Relaxed point defects in Cd3TeSe2 (P3m1)

Each is one defect in a periodic cell, named by the atoms that it adds and removes. Nearby atoms may have rearranged, and its site needn't be the most stable one. Unless it was free, the lattice is the bulk crystal's, which may come from another functional.

One Se vacancy (Cd42Se27Te14, charge -2), relaxed in r2SCAN+rVV10:
83
Lattice="8.8247 7.6424 0 11.0308 -3.8212 0 4.4123 0 -21.6051" pbc="T T T"
Te 11.032 3.773 -19.157
Te 8.869 -0.025 -18.91
Te 13.251 -0.01 -18.859
Te 4.428 0.008 -18.8
Te 17.652 -0.025 -18.817
Te 15.427 3.815 -18.815
Te 19.867 3.838 -18.782
Cd 11.043 6.244 -17.873
Cd 8.917 2.54 -17.846
Cd 13.147 2.559 -17.822
Cd 15.496 6.391 -17.767
Cd 15.432 -1.254 -17.698
Cd 11.057 -1.224 -17.687
Cd 17.644 2.542 -17.747
Te 8.843 2.552 -14.99
Te 13.227 2.553 -14.969
Te 11.039 6.35 -15.002
Te 11.033 -1.279 -14.862
Te 15.447 -1.272 -14.87
Te 17.648 2.543 -14.906
Te 15.45 6.369 -14.922
Cd 13.246 -2.591 -13.819
Cd 6.662 1.284 -13.832
Cd 11.033 1.3 -13.816
Cd 15.424 1.3 -13.808
Cd 8.849 5.092 -13.842
Cd 13.23 5.097 -13.837
Cd 17.637 5.09 -13.788
Se 13.245 -2.56 -11.165
Se 6.629 1.288 -11.179
Se 11.018 1.281 -11.168
Se 15.425 1.304 -11.155
Se 8.82 5.102 -11.192
Se 13.23 5.098 -11.184
Se 17.641 5.097 -11.141
Cd 4.435 0 -10.335
Cd 8.817 0.008 -10.313
Cd 13.227 0 -10.344
Cd 6.61 3.84 -10.346
Cd 11.023 3.833 -10.336
Cd 19.858 3.824 -10.329
Cd 15.428 3.852 -10.287
Se 4.429 0 -7.694
Se 8.815 -0.002 -7.67
Se 13.228 0.012 -7.701
Se 6.606 3.838 -7.707
Se 10.996 3.836 -7.7
Se 19.84 3.831 -7.687
Se 15.419 3.892 -7.637
Cd 13.209 2.568 -6.863
Cd 11.034 6.39 -6.86
Cd 11.035 -1.261 -6.82
Cd 4.409 2.549 -6.839
Cd 8.798 2.548 -6.815
Cd 17.62 2.56 -6.84
Cd 6.618 -1.201 -6.672
Se 11.022 -1.27 -4.188
Se 4.433 2.546 -4.229
Se 8.756 2.548 -4.199
Se 13.171 2.592 -4.23
Se 17.619 2.561 -4.211
Se 11.055 6.405 -4.234
Se 6.627 -1.022 -4.039
Cd 8.758 -2.512 -3.369
Cd 2.234 1.321 -3.351
Cd 10.965 1.309 -3.355
Cd 15.369 1.272 -3.432
Cd 8.857 5.107 -3.429
Cd 13.306 5.158 -3.383
Cd 6.587 1.675 -2.643
Se 15.269 1.242 -0.793
Se 13.218 5.031 -0.751
Se 8.828 5.082 -0.792
Se 8.961 -2.69 -0.743
Se 10.693 1.104 -0.728
Se 2.567 1.181 -0.733
Cd 6.526 3.538 -0.597
Cd 8.112 -0.165 -0.115
Cd 5.305 -0.052 -0.146
Cd 13.036 -0.094 -0.083
Cd 10.999 3.687 -0.084
Cd 0.285 -0.024 -0.046
Cd 15.477 3.774 -0.045

One Se vacancy (Cd42Se27Te14, charge +1, atomic moments summing to 0.5 μB), relaxed in r2SCAN+rVV10:
83
Lattice="8.8247 7.6424 0 11.0308 -3.8212 0 4.4123 0 -21.6051" pbc="T T T"
Cd 17.715 0.031 -21.554
Cd 19.787 3.876 -21.563
Cd 15.449 3.733 -21.547
Cd 13.833 -0.37 -21.356
Cd 8.194 -0.336 -21.355
Cd 11.045 4.517 -21.358
Te 4.416 -0.005 -18.794
Te 17.572 0.007 -18.761
Te 19.89 3.752 -18.766
Te 15.487 3.87 -18.755
Te 8.871 0.028 -18.72
Te 13.178 0.023 -18.716
Te 11.031 3.752 -18.714
Cd 11.025 -1.381 -17.628
Cd 15.385 -1.298 -17.618
Cd 8.731 2.6 -17.632
Cd 13.326 2.593 -17.626
Cd 17.66 2.55 -17.624
Cd 11.083 6.328 -17.62
Cd 15.452 6.424 -17.613
Te 11.031 -1.283 -14.858
Te 8.819 2.545 -14.861
Te 13.237 2.545 -14.855
Te 15.446 -1.28 -14.847
Te 17.643 2.549 -14.85
Te 11.023 6.369 -14.847
Te 15.432 6.368 -14.842
Cd 13.239 -2.545 -13.754
Cd 6.624 1.276 -13.751
Cd 11.028 1.272 -13.782
Cd 15.443 1.273 -13.762
Cd 8.817 5.093 -13.767
Cd 13.227 5.094 -13.755
Cd 17.647 5.1 -13.76
Se 11.025 1.27 -11.163
Se 13.24 -2.548 -11.138
Se 6.619 1.277 -11.135
Se 15.448 1.271 -11.145
Se 8.822 5.091 -11.15
Se 13.238 5.101 -11.14
Se 17.649 5.101 -11.144
Cd 8.825 0.006 -10.35
Cd 13.237 0.008 -10.378
Cd 11.034 3.819 -10.38
Cd 15.445 3.823 -10.373
Cd 19.855 3.821 -10.377
Cd 4.417 0.007 -10.346
Cd 6.623 3.825 -10.348
Se 4.426 0.008 -7.699
Se 8.809 0.007 -7.704
Se 13.219 0.009 -7.737
Se 6.618 3.805 -7.702
Se 11.047 3.828 -7.739
Se 15.447 3.802 -7.731
Se 19.854 3.82 -7.738
Cd 11.021 -1.275 -6.974
Cd 17.661 2.542 -6.965
Cd 8.86 2.57 -6.952
Cd 11.033 6.379 -6.976
Cd 6.621 -1.31 -6.946
Cd 15.41 -1.25 -6.949
Cd 13.24 2.55 -6.941
Se 6.606 -1.319 -4.257
Se 11.053 -1.292 -4.314
Se 13.232 2.546 -4.288
Se 4.376 2.577 -4.26
Se 8.863 2.556 -4.265
Se 17.646 2.574 -4.305
Se 10.996 6.351 -4.315
Cd 6.616 1.275 -4.067
Cd 8.869 -2.526 -3.524
Cd 2.201 1.226 -3.537
Cd 11.062 1.23 -3.544
Cd 15.46 1.327 -3.53
Cd 8.781 5.12 -3.525
Cd 13.178 5.093 -3.548
Se 8.804 -2.632 -0.853
Se 2.152 1.335 -0.864
Se 11.097 1.252 -0.869
Se 15.412 1.341 -0.858
Se 13.182 5.05 -0.872
Se 8.909 5.082 -0.853
Cd 8.832 7.622 -0.019

One Se vacancy (Cd42Se27Te14, charge -1, atomic moments summing to 0.5 μB), relaxed in r2SCAN+rVV10:
83
Lattice="8.8247 7.6424 0 11.0308 -3.8212 0 4.4123 0 -21.6051" pbc="T T T"
Te 11.031 3.76 -19.098
Te 8.896 -0.018 -18.961
Te 13.214 -0.01 -18.905
Te 4.435 -0.012 -18.806
Te 17.647 -0.027 -18.815
Te 15.442 3.799 -18.807
Te 19.863 3.814 -18.795
Cd 8.89 2.519 -17.819
Cd 13.17 2.541 -17.796
Cd 11.044 6.258 -17.84
Cd 15.521 6.383 -17.788
Cd 11.046 -1.254 -17.693
Cd 15.412 -1.264 -17.735
Cd 17.656 2.528 -17.712
Te 8.842 2.544 -14.98
Te 13.226 2.548 -14.961
Te 11.041 6.343 -14.989
Te 11.032 -1.283 -14.88
Te 15.435 -1.271 -14.91
Te 17.647 2.54 -14.89
Te 15.459 6.375 -14.95
Cd 13.247 -2.588 -13.821
Cd 6.642 1.286 -13.84
Cd 11.033 1.288 -13.804
Cd 15.421 1.284 -13.803
Cd 8.849 5.086 -13.832
Cd 13.245 5.099 -13.835
Cd 17.635 5.097 -13.787
Se 13.242 -2.554 -11.171
Se 6.624 1.29 -11.186
Se 11.03 1.279 -11.157
Se 15.427 1.303 -11.152
Se 8.818 5.102 -11.184
Se 13.22 5.103 -11.181
Se 17.636 5.108 -11.143
Cd 4.431 0.008 -10.338
Cd 8.818 0.02 -10.317
Cd 13.238 -0.004 -10.325
Cd 6.608 3.838 -10.344
Cd 11.015 3.832 -10.325
Cd 19.854 3.83 -10.341
Cd 15.423 3.856 -10.3
Se 4.422 0.008 -7.688
Se 8.824 0.009 -7.666
Se 13.26 0.002 -7.671
Se 6.606 3.847 -7.695
Se 10.978 3.822 -7.675
Se 19.842 3.838 -7.693
Se 15.412 3.897 -7.643
Cd 13.209 2.569 -6.874
Cd 17.619 2.58 -6.863
Cd 11.028 6.386 -6.877
Cd 11.046 -1.256 -6.836
Cd 4.441 2.542 -6.802
Cd 8.77 2.545 -6.79
Cd 6.62 -1.193 -6.713
Se 11.031 -1.265 -4.194
Se 4.485 2.519 -4.161
Se 13.175 2.581 -4.229
Se 17.616 2.564 -4.222
Se 11.044 6.395 -4.239
Se 6.627 -1.054 -4.062
Se 8.703 2.521 -4.142
Cd 8.843 5.106 -3.454
Cd 8.775 -2.517 -3.398
Cd 2.233 1.313 -3.374
Cd 10.962 1.311 -3.38
Cd 15.379 1.273 -3.447
Cd 13.292 5.148 -3.413
Cd 6.59 1.483 -2.649
Se 8.906 -2.61 -0.756
Se 15.313 1.207 -0.802
Se 8.815 5.054 -0.807
Se 13.265 5.097 -0.768
Se 2.497 1.165 -0.745
Se 10.76 1.171 -0.737
Cd 6.547 3.541 -0.441
Cd 8.249 -0.032 -0.157
Cd 5.172 0.062 -0.199
Cd 13.063 -0.102 -0.061
Cd 0.191 -0.026 -0.038
Cd 11.037 3.759 -0.049
Cd 15.477 3.758 -0.042

One Te vacancy (Cd42Se28Te13, charge +2), relaxed in r2SCAN+rVV10:
83
Lattice="8.8247 7.6424 0 11.0308 -3.8212 0 4.4123 0 -21.6051" pbc="T T T"
Te 13.18 -0.071 -18.824
Te 17.689 -0.093 -18.831
Te 8.737 0.063 -18.832
Te 15.41 3.79 -18.827
Te 11.122 3.865 -18.834
Te 19.89 3.88 -18.834
Cd 17.682 2.509 -17.768
Cd 13.235 2.486 -17.65
Cd 10.927 -1.228 -17.648
Cd 8.924 2.584 -17.637
Cd 15.433 -0.753 -17.444
Cd 21.626 2.322 -17.423
Cd 15.869 6.088 -17.432
Te 10.958 -1.259 -14.876
Te 13.268 2.478 -14.878
Te 17.655 2.546 -14.95
Te 8.874 2.598 -14.866
Te 15.445 -1.33 -14.785
Te 11.071 6.395 -14.764
Te 15.39 6.388 -14.777
Cd 13.145 -2.482 -13.724
Cd 6.714 1.325 -13.731
Cd 11.043 1.276 -13.727
Cd 15.506 1.266 -13.735
Cd 13.232 4.979 -13.719
Cd 8.799 5.143 -13.722
Cd 17.618 5.057 -13.73
Se 13.228 -2.542 -11.121
Se 6.625 1.274 -11.125
Se 11.03 1.272 -11.122
Se 15.448 1.276 -11.128
Se 8.816 5.096 -11.117
Se 13.236 5.083 -11.117
Se 17.649 5.083 -11.124
Cd 4.411 0.001 -10.347
Cd 8.829 -0.007 -10.328
Cd 13.241 0.009 -10.325
Cd 6.617 3.822 -10.319
Cd 11.024 3.821 -10.323
Cd 15.447 3.818 -10.315
Cd 19.855 3.822 -10.314
Se 4.407 -0.004 -7.709
Se 8.828 -0.006 -7.693
Se 13.237 -0.004 -7.689
Se 6.62 3.823 -7.686
Se 11.028 3.821 -7.688
Se 15.445 3.819 -7.681
Se 19.856 3.82 -7.68
Cd 6.616 -1.267 -6.931
Cd 11.034 -1.273 -6.907
Cd 4.418 2.544 -6.932
Cd 8.824 2.544 -6.927
Cd 13.237 2.547 -6.921
Cd 17.653 2.549 -6.904
Cd 11.032 6.37 -6.911
Se 6.595 -1.259 -4.275
Se 8.823 2.523 -4.271
Se 13.234 2.547 -4.267
Se 4.436 2.559 -4.277
Se 11.02 6.373 -4.25
Se 11.03 -1.284 -4.247
Se 17.659 2.554 -4.243
Cd 8.789 -2.523 -3.527
Cd 2.244 1.297 -3.538
Cd 6.62 1.278 -3.482
Cd 11.038 1.272 -3.514
Cd 15.444 1.285 -3.519
Cd 8.827 5.058 -3.523
Cd 13.23 5.094 -3.52
Se 8.795 -2.517 -0.83
Se 15.409 1.248 -0.846
Se 2.242 1.29 -0.842
Se 6.617 1.275 -0.81
Se 11.02 1.317 -0.84
Se 8.818 5.061 -0.826
Se 13.276 5.084 -0.847
Cd 19.858 3.831 -0.644
Cd 4.435 -0.038 -0.07
Cd 8.85 0.048 -0.059
Cd 13.182 0.028 -0.065
Cd 6.571 3.828 -0.073
Cd 15.451 3.768 -0.069
Cd 11.08 3.863 -0.061

One Te vacancy (Cd42Se28Te13, charge -2), loosely relaxed in r2SCAN+rVV10:
83
Lattice="8.8247 7.6424 0 11.0308 -3.8212 0 4.4123 0 -21.6051" pbc="T T T"
Cd 13.233 0.043 -21.58
Cd 17.66 0.04 -21.561
Cd 8.847 0.038 -21.487
Cd 11.03 3.862 -21.514
Cd 15.437 3.863 -21.509
Cd 19.871 3.862 -21.539
Cd 15.457 -3.743 -21.36
Te 13.315 0.025 -18.794
Te 17.567 0.033 -18.774
Te 8.865 0.045 -18.67
Te 10.981 3.897 -18.698
Te 15.417 3.894 -18.697
Te 19.881 3.886 -18.729
Te 4.445 0.357 -18.542
Cd 11.131 -1.19 -17.577
Cd 8.731 2.636 -17.578
Cd 13.183 2.557 -17.633
Cd 17.682 2.582 -17.633
Cd 11.132 6.481 -17.626
Cd 15.393 6.465 -17.592
Cd 15.433 -0.858 -17.046
Te 11.406 -1.441 -14.779
Te 6.725 -1.144 -14.784
Te 13.22 2.349 -14.835
Te 17.466 2.435 -14.838
Te 8.467 2.485 -14.768
Te 11.125 6.465 -14.812
Cd 15.39 0.337 -14.541
Cd 10.82 1.186 -13.926
Cd 13.351 4.98 -13.921
Cd 17.813 5.05 -13.873
Cd 8.832 5.143 -13.904
Cd 14.076 -2.368 -13.788
Cd 5.851 1.458 -13.784
Se 15.432 1.148 -11.584
Se 13.249 -2.601 -11.173
Se 6.616 1.223 -11.151
Se 11.024 1.216 -11.235
Se 13.239 5.04 -11.228
Se 17.646 5.037 -11.205
Se 8.795 5.055 -11.217
Cd 15.432 3.636 -10.571
Cd 13.313 -0.019 -10.489
Cd 17.549 -0.018 -10.474
Cd 11.014 3.775 -10.453
Cd 4.418 -0.047 -10.354
Cd 8.823 -0.041 -10.404
Cd 19.869 3.785 -10.416
Se 15.446 3.775 -7.852
Se 13.244 0.001 -7.794
Se 6.593 3.817 -7.781
Se 11.017 3.798 -7.763
Se 4.41 -0.044 -7.683
Se 8.83 -0.025 -7.723
Se 19.854 3.805 -7.731
Cd 13.247 2.545 -6.961
Cd 6.632 -1.338 -6.946
Cd 11.059 -1.278 -6.936
Cd 4.402 2.537 -6.945
Cd 8.796 2.546 -6.949
Cd 17.639 2.538 -6.941
Cd 11.012 6.337 -6.907
Se 6.634 -1.286 -4.27
Se 11.049 -1.264 -4.264
Se 4.393 2.551 -4.276
Se 8.809 2.571 -4.274
Se 13.242 2.562 -4.292
Se 17.653 2.551 -4.274
Se 11.024 6.358 -4.239
Cd 6.605 1.28 -3.46
Cd 11.027 1.299 -3.46
Cd 8.85 -2.547 -3.426
Cd 2.206 1.266 -3.402
Cd 15.446 1.283 -3.449
Cd 8.814 5.111 -3.38
Cd 13.249 5.102 -3.423
Se 8.855 -2.527 -0.775
Se 2.212 1.287 -0.75
Se 6.605 1.322 -0.805
Se 11.035 1.326 -0.81
Se 15.453 1.316 -0.8
Se 13.24 5.131 -0.769
Se 8.819 5.176 -0.718

One Te vacancy (Cd42Se28Te13, charge -1, atomic moments summing to 0.5 μB), relaxed in r2SCAN+rVV10:
83
Lattice="8.8247 7.6424 0 11.0308 -3.8212 0 4.4123 0 -21.6051" pbc="T T T"
Cd 19.863 3.855 -21.559
Cd 8.853 0.04 -21.515
Cd 13.258 0.031 -21.543
Cd 17.635 0.032 -21.537
Cd 11.031 3.864 -21.535
Cd 15.435 3.876 -21.526
Cd 15.457 -3.733 -21.4
Te 13.307 0.022 -18.725
Te 17.563 0.035 -18.718
Te 8.855 0.054 -18.694
Te 10.989 3.896 -18.711
Te 15.413 3.891 -18.705
Te 19.88 3.882 -18.741
Te 4.442 0.301 -18.558
Cd 11.085 -1.204 -17.592
Cd 8.76 2.632 -17.588
Cd 13.182 2.58 -17.627
Cd 17.676 2.61 -17.639
Cd 11.108 6.467 -17.621
Cd 15.416 6.451 -17.6
Cd 15.436 -0.975 -17.097
Te 11.317 -1.462 -14.793
Te 6.689 -1.11 -14.791
Te 13.24 2.309 -14.834
Te 17.468 2.4 -14.844
Te 8.534 2.531 -14.779
Te 11.162 6.473 -14.807
Cd 15.401 0.355 -14.389
Cd 13.979 -2.314 -13.886
Cd 10.833 1.167 -13.894
Cd 5.923 1.541 -13.882
Cd 13.369 4.948 -13.902
Cd 8.856 5.183 -13.864
Cd 17.73 5.026 -13.843
Se 15.435 1.143 -11.544
Se 13.286 -2.585 -11.25
Se 6.579 1.244 -11.242
Se 11.018 1.21 -11.222
Se 13.25 5.025 -11.225
Se 17.649 5.032 -11.192
Se 8.808 5.059 -11.199
Cd 13.303 -0.026 -10.459
Cd 15.44 3.637 -10.534
Cd 4.422 -0.057 -10.368
Cd 8.787 -0.03 -10.434
Cd 6.535 3.8 -10.446
Cd 11.026 3.769 -10.429
Cd 19.906 3.799 -10.433
Se 8.809 -0.015 -7.755
Se 13.244 -0.008 -7.781
Se 6.6 3.811 -7.77
Se 11.024 3.799 -7.751
Se 15.449 3.769 -7.834
Se 19.864 3.814 -7.754
Se 4.412 -0.039 -7.707
Cd 11.036 -1.271 -6.95
Cd 6.628 -1.335 -6.946
Cd 4.407 2.532 -6.928
Cd 8.806 2.542 -6.936
Cd 13.249 2.539 -6.944
Cd 17.654 2.54 -6.943
Cd 11.016 6.345 -6.908
Se 6.634 -1.282 -4.273
Se 11.041 -1.259 -4.277
Se 4.406 2.547 -4.261
Se 8.814 2.574 -4.263
Se 13.24 2.559 -4.278
Se 17.649 2.554 -4.273
Se 11.024 6.37 -4.242
Cd 11.027 1.295 -3.454
Cd 8.849 -2.542 -3.43
Cd 2.201 1.28 -3.414
Cd 6.62 1.275 -3.444
Cd 15.443 1.281 -3.442
Cd 8.816 5.119 -3.389
Cd 13.247 5.107 -3.435
Se 8.847 -2.522 -0.771
Se 2.215 1.297 -0.753
Se 6.635 1.311 -0.78
Se 11.033 1.328 -0.793
Se 15.434 1.301 -0.783
Se 13.239 5.134 -0.776
Se 8.816 5.182 -0.722

One Cd vacancy (Cd41Se28Te14, charge -2), loosely relaxed in r2SCAN+rVV10:
83
Lattice="8.8247 7.6424 0 11.0308 -3.8212 0 4.4123 0 -21.6051" pbc="T T T"
Cd 8.804 0.019 -21.523
Cd 11.033 3.825 -21.537
Cd 15.441 3.794 -21.53
Cd 19.883 3.838 -21.536
Cd 4.416 -0.016 -21.376
Cd 13.219 0.014 -21.372
Cd 17.672 0.015 -21.382
Te 17.337 -0.177 -18.654
Te 8.86 -0.002 -18.727
Te 11.022 3.832 -18.74
Te 15.401 3.834 -18.731
Te 19.837 3.802 -18.739
Te 13.559 -0.188 -18.644
Te 4.434 0.368 -18.644
Cd 11.18 -1.2 -17.769
Cd 13.195 2.377 -17.775
Cd 17.634 2.405 -17.778
Cd 8.689 2.647 -17.781
Cd 15.325 6.443 -17.767
Cd 11.184 6.455 -17.784
Te 15.446 -1.275 -15.236
Te 11.069 -1.31 -14.911
Te 8.805 2.525 -14.923
Te 13.26 2.535 -14.919
Te 17.606 2.533 -14.919
Te 11.017 6.399 -14.923
Te 15.448 6.4 -14.911
Cd 13.4 -2.467 -13.874
Cd 15.434 1.104 -13.882
Cd 11.037 1.263 -13.877
Cd 6.48 1.363 -13.885
Cd 8.812 5.095 -13.881
Cd 13.23 5.104 -13.878
Cd 17.654 5.095 -13.87
Se 13.246 -2.546 -11.201
Se 6.613 1.278 -11.207
Se 11.033 1.27 -11.197
Se 15.442 1.264 -11.206
Se 8.822 5.092 -11.201
Se 13.236 5.097 -11.198
Se 17.651 5.094 -11.195
Cd 4.418 0.007 -10.39
Cd 8.821 0.007 -10.405
Cd 13.243 0 -10.39
Cd 6.616 3.821 -10.391
Cd 11.032 3.822 -10.4
Cd 15.443 3.817 -10.409
Cd 19.864 3.822 -10.408
Se 4.414 -0.004 -7.722
Se 8.824 0 -7.734
Se 13.238 -0.003 -7.722
Se 6.62 3.82 -7.723
Se 11.031 3.818 -7.73
Se 15.445 3.818 -7.737
Se 19.856 3.819 -7.737
Cd 6.624 -1.276 -6.894
Cd 11.03 -1.274 -6.897
Cd 4.416 2.546 -6.89
Cd 8.827 2.548 -6.89
Cd 13.241 2.55 -6.896
Cd 17.652 2.55 -6.895
Cd 11.03 6.369 -6.897
Se 11.031 -1.277 -4.251
Se 6.622 -1.277 -4.245
Se 4.416 2.538 -4.241
Se 13.233 2.545 -4.248
Se 17.642 2.547 -4.245
Se 8.829 2.551 -4.242
Se 11.028 6.369 -4.248
Cd 8.831 -2.547 -3.374
Cd 2.203 1.275 -3.375
Cd 6.629 1.272 -3.387
Cd 11.032 1.268 -3.377
Cd 15.438 1.267 -3.393
Cd 8.821 5.104 -3.389
Cd 13.237 5.096 -3.399
Se 8.848 -2.534 -0.753
Se 11.03 1.25 -0.756
Se 2.19 1.286 -0.754
Se 6.628 1.266 -0.754
Se 15.433 1.273 -0.762
Se 8.827 5.109 -0.756
Se 13.235 5.096 -0.768

One interstitial Se atom (Cd42Se29Te14, charge -2), loosely relaxed in r2SCAN+rVV10:
85
Lattice="8.8247 7.6424 0 11.0308 -3.8212 0 4.4123 0 -21.6051" pbc="T T T"
Cd 15.449 -3.799 -21.569
Cd 13.235 0.001 -21.557
Cd 19.861 3.824 -21.576
Cd 15.446 3.839 -21.544
Te 8.812 -0.045 -18.888
Te 17.528 0.091 -18.908
Te 11.098 3.901 -18.895
Te 4.402 0.036 -18.759
Te 19.863 3.87 -18.765
Te 13.234 0.019 -18.746
Te 15.428 3.858 -18.728
Cd 8.787 2.615 -18.07
Cd 11.004 -1.211 -17.609
Cd 15.456 -1.239 -17.588
Cd 13.201 2.577 -17.617
Cd 17.664 2.58 -17.633
Cd 11.023 6.389 -17.612
Cd 15.445 6.432 -17.612
Te 8.821 2.526 -15.368
Te 17.695 2.476 -14.852
Te 15.518 -1.331 -14.81
Te 6.632 -1.189 -14.826
Te 11.039 -1.213 -14.825
Te 13.124 2.511 -14.832
Te 10.954 6.326 -14.833
Cd 13.246 -2.562 -13.759
Cd 15.394 1.276 -13.832
Cd 13.25 5.109 -13.82
Cd 17.656 5.056 -13.826
Cd 8.819 4.861 -13.652
Cd 10.868 1.325 -13.564
Cd 6.803 1.371 -13.578
Se 8.883 2.45 -12.007
Se 15.754 1.274 -11.212
Se 13.124 4.822 -11.195
Se 17.478 5.297 -11.199
Se 13.203 -2.595 -11.129
Se 6.114 1.072 -10.953
Se 8.888 5.537 -11.028
Se 11.525 0.888 -10.946
Cd 8.759 0.237 -10.485
Cd 10.886 3.527 -10.475
Cd 6.906 3.714 -10.479
Cd 15.439 3.783 -10.412
Cd 4.093 -0.362 -10.295
Cd 13.766 -0.155 -10.282
Cd 19.675 4.177 -10.323
Se 8.832 -0.011 -7.782
Se 6.656 3.776 -7.772
Se 11.013 3.763 -7.78
Se 15.443 3.78 -7.74
Se 19.819 3.869 -7.655
Se 4.356 -0.117 -7.625
Se 13.363 -0.076 -7.618
Cd 6.649 -1.301 -6.984
Cd 13.225 2.504 -6.992
Cd 17.652 2.493 -6.973
Cd 11.054 -1.216 -6.945
Cd 4.523 2.443 -6.906
Cd 8.833 2.508 -6.94
Cd 10.941 6.294 -6.944
Se 6.635 -1.31 -4.299
Se 11.029 -1.266 -4.267
Se 8.813 2.536 -4.275
Se 13.234 2.523 -4.311
Se 17.642 2.527 -4.291
Se 11.02 6.336 -4.274
Se 4.442 2.508 -4.237
Cd 8.839 -2.569 -3.474
Cd 6.643 1.224 -3.461
Cd 2.201 1.253 -3.509
Cd 11.024 1.286 -3.481
Cd 15.439 1.255 -3.493
Cd 8.816 5.085 -3.48
Cd 13.245 5.067 -3.514
Se 13.24 5.053 -0.858
Se 8.826 -2.543 -0.813
Se 2.2 1.273 -0.85
Se 6.624 1.266 -0.814
Se 10.985 1.31 -0.835
Se 15.44 1.283 -0.839
Se 8.859 5.126 -0.833
Cd 4.405 -0.038 -0.067
Cd 13.201 0.021 -0.087
Cd 6.649 3.846 -0.073

One interstitial Se atom (Cd42Se29Te14, charge -1, atomic moments summing to 0.7 μB), loosely relaxed in r2SCAN+rVV10:
85
Lattice="8.8247 7.6424 0 11.0308 -3.8212 0 4.4123 0 -21.6051" pbc="T T T"
Cd 15.451 -3.809 -21.596
Cd 13.24 -0.003 -21.586
Cd 15.439 3.826 -21.576
Te 17.574 0.06 -18.877
Te 11.092 3.876 -18.873
Te 4.428 0.037 -18.785
Te 8.815 0.02 -18.828
Te 13.237 0.017 -18.775
Te 15.432 3.869 -18.761
Te 19.873 3.873 -18.793
Cd 8.815 2.653 -17.907
Cd 11.01 -1.216 -17.65
Cd 13.23 2.567 -17.653
Cd 17.666 2.586 -17.705
Cd 11.044 6.397 -17.686
Cd 15.447 -1.245 -17.634
Cd 15.455 6.425 -17.632
Te 8.846 2.557 -15.173
Te 15.519 -1.277 -14.857
Te 11.046 -1.189 -14.859
Te 13.15 2.545 -14.87
Te 17.652 2.566 -14.917
Te 10.996 6.39 -14.9
Te 6.616 -1.166 -14.841
Cd 15.406 1.311 -13.854
Cd 17.654 5.132 -13.852
Cd 13.263 -2.509 -13.815
Cd 8.805 5.009 -13.826
Cd 13.239 5.126 -13.844
Cd 10.951 1.315 -13.575
Cd 6.739 1.366 -13.598
Se 8.851 1.922 -11.777
Se 13.108 -2.542 -11.182
Se 15.765 1.338 -11.238
Se 13.139 4.952 -11.211
Se 17.524 5.126 -11.207
Se 8.917 5.267 -11.182
Se 11.625 1.051 -10.985
Se 5.968 1.26 -11.014
Cd 10.962 3.573 -10.437
Cd 6.848 3.731 -10.41
Cd 15.368 3.805 -10.384
Cd 19.714 3.923 -10.379
Cd 3.99 -0.272 -10.285
Cd 8.658 -0.086 -10.254
Cd 13.835 -0.142 -10.314
Se 11.019 3.783 -7.76
Se 4.355 -0.075 -7.653
Se 13.341 -0.059 -7.684
Se 6.652 3.797 -7.739
Se 15.429 3.789 -7.731
Se 19.831 3.813 -7.719
Se 8.812 -0.035 -7.65
Cd 11.086 -1.279 -6.971
Cd 13.221 2.507 -6.965
Cd 6.587 -1.318 -6.913
Cd 4.494 2.482 -6.891
Cd 8.839 2.54 -6.917
Cd 17.641 2.519 -6.941
Cd 10.965 6.307 -6.9
Se 6.621 -1.301 -4.257
Se 11.045 -1.275 -4.3
Se 8.824 2.533 -4.263
Se 13.235 2.53 -4.3
Se 17.647 2.54 -4.281
Se 11.02 6.347 -4.253
Se 4.438 2.525 -4.241
Cd 8.85 -2.551 -3.481
Cd 6.639 1.244 -3.453
Cd 2.209 1.265 -3.486
Cd 11.035 1.27 -3.479
Cd 15.443 1.269 -3.484
Cd 8.815 5.083 -3.472
Cd 13.235 5.069 -3.477
Se 8.834 -2.545 -0.826
Se 2.209 1.27 -0.836
Se 6.62 1.26 -0.809
Se 11.007 1.29 -0.833
Se 15.443 1.28 -0.835
Se 8.841 5.11 -0.829
Se 13.236 5.069 -0.828
Cd 13.22 0.01 -0.064
Cd 6.635 3.829 -0.061
Cd 4.407 -0.026 -0.021
Cd 15.455 3.824 0.001
